Relaxed structures from a DFT study of W at the Σ5 (210)[001] symmetric tilt grain boundary in fcc Rh

They can include metastable forms and reference structures, such as a clean host or a free molecule. Learned potentials proposed many of the starting structures, and made any amorphous part.

A bicrystal and its third vector (Rh149W), relaxed in r2SCAN:
150
Lattice="9.5015 -4.2492 -0.0001 0 8.4984 0.0003 0 0.0008 26.256" pbc="T T T"
Rh 6.65 -1.643 1.146
Rh 0.95 2.606 1.147
Rh 4.751 2.606 1.147
Rh 8.552 2.607 1.146
Rh 2.85 6.857 1.145
Rh 8.55 -3.372 1.787
Rh 2.85 0.878 1.788
Rh 6.652 0.877 1.787
Rh 0.951 5.127 1.785
Rh 4.75 5.127 1.785
Rh 4.75 -0.825 2.696
Rh 8.551 -0.824 2.695
Rh 2.851 3.424 2.695
Rh 6.651 3.425 2.696
Rh 0.951 7.673 2.696
Rh 6.651 -2.544 3.579
Rh 0.95 1.704 3.58
Rh 4.751 1.705 3.58
Rh 8.551 1.705 3.579
Rh 2.85 5.954 3.579
Rh 2.85 0.022 4.377
Rh 6.651 0.023 4.376
Rh 0.95 4.272 4.375
Rh 4.75 4.272 4.375
Rh 8.551 4.272 4.376
Rh 4.75 -1.682 5.248
Rh 8.552 -1.682 5.247
Rh 2.85 2.566 5.247
Rh 6.65 2.568 5.247
Rh 0.949 6.816 5.248
Rh 0.95 0.872 6.129
Rh 4.751 0.872 6.129
Rh 8.552 0.873 6.128
Rh 2.851 5.122 6.128
Rh 6.651 5.122 6.128
Rh 2.85 -0.813 6.911
Rh 6.651 -0.813 6.908
Rh 0.951 3.436 6.908
Rh 4.75 3.437 6.908
Rh 8.551 3.436 6.908
Rh 8.551 -2.511 7.794
Rh 2.851 1.739 7.793
Rh 6.653 1.738 7.794
Rh 0.95 5.987 7.796
Rh 4.753 5.987 7.796
Rh 0.949 0.035 8.665
Rh 4.753 0.035 8.666
Rh 8.551 0.035 8.666
Rh 2.851 4.287 8.664
Rh 6.652 4.285 8.666
Rh 6.653 -1.648 9.459
Rh 0.949 2.605 9.453
Rh 4.752 2.606 9.453
Rh 8.549 2.601 9.46
Rh 2.85 6.852 9.462
Rh 8.551 -3.373 10.349
Rh 2.85 0.875 10.341
Rh 6.651 0.875 10.349
Rh 0.948 5.127 10.35
Rh 4.752 5.127 10.351
Rh 2.851 3.42 11.246
Rh 4.751 -0.826 11.26
Rh 8.554 -0.826 11.251
Rh 6.649 3.423 11.252
Rh 0.951 7.673 11.26
Rh 6.647 -2.535 11.904
Rh 0.956 1.704 11.884
Rh 4.745 1.703 11.884
Rh 8.556 1.714 11.904
Rh 2.85 5.945 11.901
Rh 2.851 0.004 13.094
Rh 6.652 -0.01 13.092
Rh 0.946 4.244 13.096
Rh 4.758 4.244 13.096
Rh 8.553 4.239 13.092
Rh 6.681 -2.624 14.274
Rh 8.52 1.626 14.274
Rh 0.933 1.665 14.264
Rh 4.768 1.666 14.263
Rh 2.85 5.941 14.264
Rh 8.544 -0.869 14.936
Rh 4.746 -0.848 14.93
Rh 2.85 3.379 14.917
Rh 6.66 3.381 14.936
Rh 0.957 7.65 14.93
Rh 8.561 -3.419 15.834
W 2.852 0.819 15.752
Rh 6.641 0.83 15.834
Rh 0.953 5.082 15.818
Rh 4.748 5.082 15.818
Rh 6.652 -1.698 16.708
Rh 0.974 2.541 16.701
Rh 4.726 2.541 16.702
Rh 8.55 2.551 16.708
Rh 2.85 6.824 16.698
Rh 0.963 -0.01 17.501
Rh 4.739 -0.011 17.501
Rh 8.536 0.002 17.514
Rh 2.851 4.217 17.513
Rh 6.667 4.251 17.514
Rh 8.561 -2.557 18.379
Rh 2.851 1.674 18.353
Rh 6.643 1.692 18.379
Rh 0.952 5.936 18.372
Rh 4.749 5.937 18.372
Rh 2.85 -0.863 19.262
Rh 6.665 -0.873 19.273
Rh 0.95 3.378 19.256
Rh 4.751 3.379 19.255
Rh 8.537 3.376 19.273
Rh 0.952 0.819 20.042
Rh 4.75 0.82 20.042
Rh 8.552 0.822 20.045
Rh 2.851 5.066 20.035
Rh 6.651 5.071 20.045
Rh 4.752 -1.73 20.923
Rh 8.555 -1.732 20.926
Rh 2.85 2.524 20.949
Rh 6.648 2.517 20.926
Rh 0.95 6.769 20.923
Rh 2.85 -0.023 21.796
Rh 6.652 -0.031 21.802
Rh 0.95 4.222 21.795
Rh 4.751 4.222 21.795
Rh 8.55 4.218 21.802
Rh 6.652 -2.594 22.593
Rh 0.945 1.654 22.593
Rh 4.756 1.655 22.593
Rh 8.552 1.655 22.593
Rh 2.851 5.905 22.589
Rh 4.75 -0.869 23.479
Rh 8.554 -0.869 23.481
Rh 2.851 3.379 23.48
Rh 6.649 3.381 23.48
Rh 0.951 7.629 23.479
Rh 8.55 -3.416 24.39
Rh 2.85 0.831 24.392
Rh 6.652 0.834 24.39
Rh 0.949 5.084 24.384
Rh 4.752 5.084 24.384
Rh 6.651 -1.7 25.033
Rh 0.951 2.549 25.034
Rh 4.75 2.549 25.034
Rh 8.551 2.55 25.034
Rh 2.85 6.796 25.032
Rh 0.95 0.012 26.222
Rh 4.751 0.012 26.222
Rh 8.553 0.012 26.219
Rh 2.85 4.261 26.211
Rh 6.649 4.261 26.219

A bicrystal and its third vector (Rh59W), relaxed in r2SCAN:
60
Lattice="5.7009 -4.2492 0.0065 1.9003 4.2492 -0.0055 0.0036 -0.0354 26.2682" pbc="T T T"
Rh 2.85 -1.661 1.152
Rh 6.65 -1.661 1.153
Rh 4.751 -3.385 1.791
Rh 2.85 0.863 1.784
Rh 4.751 -0.839 2.702
Rh 2.851 3.41 2.697
Rh 0.951 1.689 3.581
Rh 4.751 1.688 3.581
Rh 2.851 0.007 4.375
Rh 6.652 0.008 4.375
Rh 2.851 2.551 5.249
Rh 4.751 -1.696 5.254
Rh 0.95 0.857 6.131
Rh 4.752 0.857 6.13
Rh 2.851 -0.828 6.912
Rh 6.653 -0.828 6.914
Rh 4.751 -2.527 7.801
Rh 2.853 1.723 7.795
Rh 0.95 0.021 8.666
Rh 4.754 0.021 8.668
Rh 2.854 -1.658 9.46
Rh 6.65 -1.659 9.46
Rh 2.855 0.86 10.349
Rh 4.75 -3.389 10.359
Rh 4.754 -0.844 11.268
Rh 2.852 3.406 11.251
Rh 0.955 1.689 11.887
Rh 4.746 1.697 11.897
Rh 6.661 -0.062 13.114
Rh 2.855 -0.034 13.107
Rh 0.954 1.598 14.269
Rh 4.778 1.608 14.277
Rh 2.857 3.337 14.931
Rh 4.753 -0.885 14.967
Rh 4.761 -3.473 15.841
W 2.857 0.759 15.766
Rh 6.674 -1.767 16.714
Rh 2.846 -1.738 16.713
Rh 0.967 -0.059 17.514
Rh 4.747 -0.06 17.534
Rh 4.757 -2.62 18.39
Rh 2.861 1.621 18.359
Rh 2.853 -0.927 19.278
Rh 6.665 -0.939 19.298
Rh 0.962 0.76 20.054
Rh 4.754 0.766 20.053
Rh 4.762 -1.789 20.937
Rh 2.854 2.47 20.961
Rh 2.862 -0.082 21.814
Rh 6.656 -0.085 21.824
Rh 0.954 1.595 22.611
Rh 4.761 1.602 22.604
Rh 4.756 -0.926 23.497
Rh 2.859 3.322 23.497
Rh 4.758 -3.475 24.411
Rh 2.857 0.774 24.405
Rh 2.857 -1.759 25.051
Rh 6.657 -1.755 25.054
Rh 0.959 -0.062 26.228
Rh 4.757 -0.06 26.23

A bicrystal and its third vector (Rh29W), relaxed in r2SCAN:
30
Lattice="3.8006 0 -0.0001 -1.9003 4.2492 -0.0034 -0.0009 -0.0216 26.2914" pbc="T T T"
Rh 0.949 2.642 1.152
Rh 2.849 0.906 1.78
Rh -0.951 3.454 2.697
Rh 0.949 1.737 3.579
Rh 2.849 0.056 4.372
Rh -0.951 2.599 5.249
Rh 0.949 0.905 6.13
Rh 0.949 3.472 6.904
Rh 2.849 1.77 7.797
Rh 0.949 0.071 8.672
Rh 0.949 2.641 9.448
Rh 2.849 0.906 10.358
Rh -0.951 3.452 11.26
Rh 0.949 1.743 11.887
Rh 0.948 4.218 13.124
Rh 0.947 1.602 14.277
Rh -0.953 3.36 14.963
W 2.848 0.755 15.791
Rh 0.948 2.483 16.718
Rh -0.953 4.186 17.528
Rh 2.848 1.6 18.376
Rh 0.947 3.287 19.317
Rh 0.947 0.745 20.07
Rh -0.953 2.453 20.975
Rh 0.947 4.149 21.841
Rh 0.947 1.582 22.631
Rh -0.953 3.309 23.523
Rh 2.848 0.761 24.435
Rh 0.947 2.467 25.077
Rh -0.953 4.211 26.257
